Relaxed structures: I41/amd Sn(100) on P63/mmc Mg(0001)

6 cells of Sn(100) on 13 of Mg(0001), with [013] along [7-5-20]; the film is strained by +2.7% and −3.0% in the plane and +0.8% along its normal. The learned potential PET-MAD placed the film on the substrate, for up to three pairs of terminations. DFT then relaxed up to 6 Å on each side of the interface, with the rest of the substrate held and the rest of the film rigid, and the same atoms of each slab alone.

The interface (Mg65Sn48), relaxed in r2SCAN+rVV10:
113
Lattice="-3.1418 10.8834 0 -7.8544 -8.1625 0 0 0 35.84" pbc="T T F"
Mg -7.854 -4.534 6.97
Mg -4.713 -4.534 6.97
Mg -9.425 -1.814 6.97
Mg -6.283 -1.814 6.97
Mg -3.142 -1.814 6.97
Mg -7.854 0.907 6.97
Mg -4.713 0.907 6.97
Mg -1.571 0.907 6.97
Mg -9.425 3.628 6.97
Mg -6.283 3.628 6.97
Mg -3.142 3.628 6.97
Mg -4.713 6.349 6.97
Mg -3.142 9.07 6.97
Mg -7.853 -6.35 9.586
Mg -6.282 -3.629 9.586
Mg -7.853 -0.908 9.586
Mg -4.711 -0.908 9.586
Mg -1.57 -0.908 9.586
Mg -9.424 1.813 9.586
Mg -6.282 1.813 9.586
Mg -3.14 1.813 9.586
Mg -7.853 4.534 9.586
Mg -4.711 4.534 9.586
Mg -1.57 4.534 9.586
Mg -6.282 7.254 9.586
Mg -3.14 7.254 9.586
Mg -7.854 -4.535 12.183
Mg -4.713 -4.535 12.183
Mg -9.425 -1.814 12.183
Mg -6.284 -1.814 12.183
Mg -3.142 -1.814 12.183
Mg -7.854 0.907 12.183
Mg -4.713 0.907 12.183
Mg -1.571 0.907 12.183
Mg -9.425 3.628 12.183
Mg -6.284 3.628 12.183
Mg -3.142 3.628 12.183
Mg -4.713 6.349 12.183
Mg -3.142 9.069 12.183
Mg -7.877 -6.34 14.719
Mg -6.278 -3.616 14.709
Mg -7.865 4.52 14.704
Mg -7.861 -0.918 14.778
Mg -4.709 -0.893 14.764
Mg -1.575 -0.889 14.786
Mg -9.441 1.792 14.754
Mg -6.298 1.796 14.762
Mg -3.164 1.827 14.787
Mg -4.732 4.536 14.79
Mg -1.598 4.544 14.769
Mg -6.275 7.269 14.753
Mg -3.156 7.258 14.808
Mg -4.679 -4.596 17.186
Mg -7.788 -4.48 17.211
Mg -9.486 3.621 17.192
Mg -6.197 -1.835 17.307
Mg -3.107 -1.834 17.349
Mg -7.902 0.884 17.344
Mg -6.357 3.568 17.304
Mg -9.376 -1.794 17.396
Mg -4.72 0.911 17.4
Mg -1.577 0.992 17.351
Mg -3.127 3.673 17.432
Mg -4.711 6.306 17.416
Mg -3.181 9.081 17.399
Sn -4.444 -0.933 19.93
Sn -9.518 0.272 19.948
Sn -6.541 1.564 19.937
Sn -8.247 -5.046 20.019
Sn -5.003 -4.166 20.033
Sn -7.427 -2.053 19.979
Sn -0.832 -0.148 19.985
Sn -3.305 1.998 19.96
Sn -8.899 3.711 20.027
Sn -5.713 4.59 19.985
Sn -2.786 5.447 19.974
Sn -5.088 7.869 19.968
Sn -7.486 -1.758 22.936
Sn -4.118 -1.031 22.915
Sn -1.197 0.039 22.933
Sn -9.799 0.53 22.916
Sn -6.453 1.197 22.914
Sn -3.529 2.353 22.928
Sn -5.906 4.602 22.948
Sn -2.539 5.289 22.938
Sn -4.873 7.55 22.929
Sn -8.018 -5.174 22.956
Sn -5.107 -3.973 22.96
Sn -8.805 3.473 22.952
Sn -8.285 -4.887 25.917
Sn -4.852 -4.266 25.921
Sn -7.208 -1.998 25.921
Sn -4.358 -0.805 25.917
Sn -0.925 -0.184 25.921
Sn -9.565 0.269 25.921
Sn -6.714 1.462 25.917
Sn -3.281 2.083 25.921
Sn -9.07 3.729 25.917
Sn -5.638 4.35 25.921
Sn -2.787 5.543 25.917
Sn -5.143 7.811 25.917
Sn -8.048 -5.117 28.878
Sn -5.08 -4.038 28.882
Sn -7.437 -1.77 28.882
Sn -4.121 -1.036 28.878
Sn -1.153 0.043 28.882
Sn -9.793 0.497 28.882
Sn -6.477 1.232 28.878
Sn -3.51 2.311 28.882
Sn -8.834 3.499 28.878
Sn -5.866 4.578 28.882
Sn -2.55 5.313 28.878
Sn -4.907 7.58 28.878

The strained slab of I41/amd Sn(100) alone (Sn48), relaxed in r2SCAN+rVV10:
48
Lattice="-3.1418 10.8834 0 -7.8544 -8.1625 0 0 0 22.4" pbc="T T F"
Sn -8.037 -5.043 6.781
Sn -5.071 -4.099 6.786
Sn -7.417 -1.75 6.781
Sn -4.155 -1.067 6.78
Sn -1.133 0.065 6.78
Sn -9.784 0.435 6.787
Sn -6.466 1.305 6.78
Sn -3.501 2.249 6.788
Sn -8.868 3.467 6.78
Sn -5.846 4.599 6.779
Sn -2.584 5.281 6.779
Sn -4.895 7.654 6.781
Sn -8.088 -5.108 9.708
Sn -5.041 -4.051 9.712
Sn -7.402 -1.8 9.711
Sn -4.15 -0.998 9.708
Sn -1.119 0.014 9.71
Sn -9.753 0.484 9.713
Sn -6.516 1.241 9.707
Sn -3.47 2.298 9.714
Sn -8.863 3.536 9.708
Sn -5.831 4.549 9.709
Sn -2.579 5.35 9.708
Sn -4.946 7.59 9.708
Sn -8.278 -4.886 12.675
Sn -4.846 -4.265 12.679
Sn -7.202 -1.998 12.679
Sn -4.351 -0.805 12.675
Sn -0.918 -0.184 12.679
Sn -9.558 0.269 12.679
Sn -6.708 1.462 12.675
Sn -3.275 2.083 12.679
Sn -9.064 3.73 12.675
Sn -5.631 4.351 12.679
Sn -2.78 5.544 12.675
Sn -5.137 7.811 12.675
Sn -8.042 -5.117 15.636
Sn -5.074 -4.038 15.641
Sn -7.43 -1.77 15.641
Sn -4.115 -1.035 15.636
Sn -1.147 0.044 15.641
Sn -9.787 0.497 15.641
Sn -6.471 1.232 15.636
Sn -3.503 2.311 15.641
Sn -8.827 3.499 15.636
Sn -5.859 4.578 15.641
Sn -2.544 5.313 15.636
Sn -4.9 7.581 15.636
